Relaxed crystal structures

Ga2BiP (I-42d), relaxed in HSE06+D3:
{"group": "I-42d", "cell": {"a": 5.822, "c": 11.468}, "sites": [["Ga", "8d", 0.2972, 0.25, 0.125], ["Bi", "4a", 0, 0, 0], ["P", "4b", 0, 0, 0.5]]}

Ga2BiP (I-42d), relaxed in HSEsol:
{"group": "I-42d", "cell": {"a": 5.85, "c": 11.523}, "sites": [["Ga", "8d", 0.2969, 0.25, 0.125], ["Bi", "4a", 0, 0, 0], ["P", "4b", 0, 0, 0.5]]}
